Relaxed structures: Im-3m Cr(110) on Pnma TiSi(110)

3 cells of Cr(110) on 1 of TiSi(110), with [1-11] along [001]; the film is strained by +3.0% and −2.4% in the plane and −0.3% along its normal. The learned potential PET-MAD placed the film on the substrate, for up to three pairs of terminations. DFT then relaxed up to 6 Å on each side of the interface, with the rest of the substrate held and the rest of the film rigid, and the same atoms of each slab alone.

The strained slab of Im-3m Cr(110) alone (Cr36), relaxed in r2SCAN+rVV10:
36
Lattice="4.9881 0 0 0 7.4433 0 0 0 24" pbc="T T F"
Cr 1.685 1.214 6.8
Cr 4.179 1.214 6.8
Cr 0.854 3.695 6.8
Cr 3.348 3.695 6.8
Cr 0.023 6.176 6.8
Cr 2.517 6.176 6.8
Cr 0.023 2.454 8.88
Cr 2.517 2.454 8.88
Cr 1.685 4.936 8.88
Cr 4.179 4.936 8.88
Cr 0.854 7.417 8.88
Cr 3.348 7.417 8.88
Cr 1.685 1.214 10.96
Cr 4.179 1.214 10.96
Cr 0.854 3.695 10.96
Cr 3.348 3.695 10.96
Cr 0.023 6.176 10.96
Cr 2.517 6.176 10.96
Cr 0.023 2.454 13.04
Cr 2.517 2.454 13.04
Cr 1.685 4.936 13.04
Cr 4.179 4.936 13.04
Cr 0.854 7.417 13.04
Cr 3.348 7.417 13.04
Cr 1.685 1.214 15.12
Cr 4.179 1.214 15.12
Cr 0.854 3.695 15.12
Cr 3.348 3.695 15.12
Cr 0.023 6.176 15.12
Cr 2.517 6.176 15.12
Cr 0.023 2.454 17.2
Cr 2.517 2.454 17.2
Cr 1.685 4.936 17.2
Cr 4.179 4.936 17.2
Cr 0.854 7.417 17.2
Cr 3.348 7.417 17.2

The interface (Cr36Si16Ti16), relaxed in r2SCAN+rVV10:
68
Lattice="4.9881 0 0 0 7.4433 0 0 0 38.4" pbc="T T F"
Si 1.836 0.611 7.107
Ti 4.349 0.014 7.724
Ti 0.602 2.746 8.225
Si 3.133 2.145 8.308
Si 0.633 5.261 8.578
Ti 3.092 4.509 9.236
Ti 1.853 7.362 9.635
Si 4.268 6.593 10.055
Si 1.816 2.371 10.359
Ti 4.36 1.622 10.733
Ti 0.645 4.509 11.174
Si 3.232 3.751 11.641
Si 0.725 6.955 11.907
Ti 3.129 6.202 12.328
Ti 1.855 1.627 12.779
Si 4.266 0.879 13.197
Si 1.772 4.101 13.475
Ti 4.349 3.353 13.893
Ti 0.641 6.244 14.337
Si 3.206 5.511 14.708
Si 0.782 1.242 15.106
Ti 3.215 0.522 15.58
Ti 1.95 3.399 15.988
Si 4.434 2.652 16.384
Si 1.864 5.927 16.572
Ti 4.413 5.168 16.806
Ti 0.659 0.415 17.628
Ti 3.309 2.307 18.528
Si 3.187 7.126 18.456
Ti 1.832 4.881 18.759
Si 0.881 2.531 18.886
Si 4.315 4.759 19.185
Cr 4.338 1.001 20.747
Cr 1.835 0.986 20.755
Cr 2.623 3.494 20.889
Cr 0.887 5.982 20.935
Cr 0.133 3.473 21.017
Cr 3.374 6.027 20.99
Cr 0.969 2.237 22.96
Cr 3.452 2.239 22.956
Cr 1.778 4.735 23.001
Cr 4.267 4.739 23.011
Cr 0.126 7.237 22.964
Cr 2.613 7.243 22.966
Cr 1.795 1.018 25.059
Cr 4.29 1.019 25.056
Cr 0.126 3.493 25.064
Cr 2.62 3.492 25.063
Cr 0.957 5.987 25.063
Cr 3.451 5.988 25.064
Cr 0.961 2.26 27.147
Cr 3.455 2.26 27.147
Cr 1.792 4.741 27.147
Cr 4.286 4.741 27.147
Cr 0.129 7.222 27.147
Cr 2.623 7.222 27.147
Cr 1.792 1.019 29.227
Cr 4.286 1.019 29.227
Cr 0.129 3.5 29.227
Cr 2.623 3.5 29.227
Cr 0.961 5.981 29.227
Cr 3.455 5.981 29.227
Cr 0.961 2.26 31.307
Cr 3.455 2.26 31.307
Cr 1.792 4.741 31.307
Cr 4.286 4.741 31.307
Cr 0.129 7.222 31.307
Cr 2.623 7.222 31.307
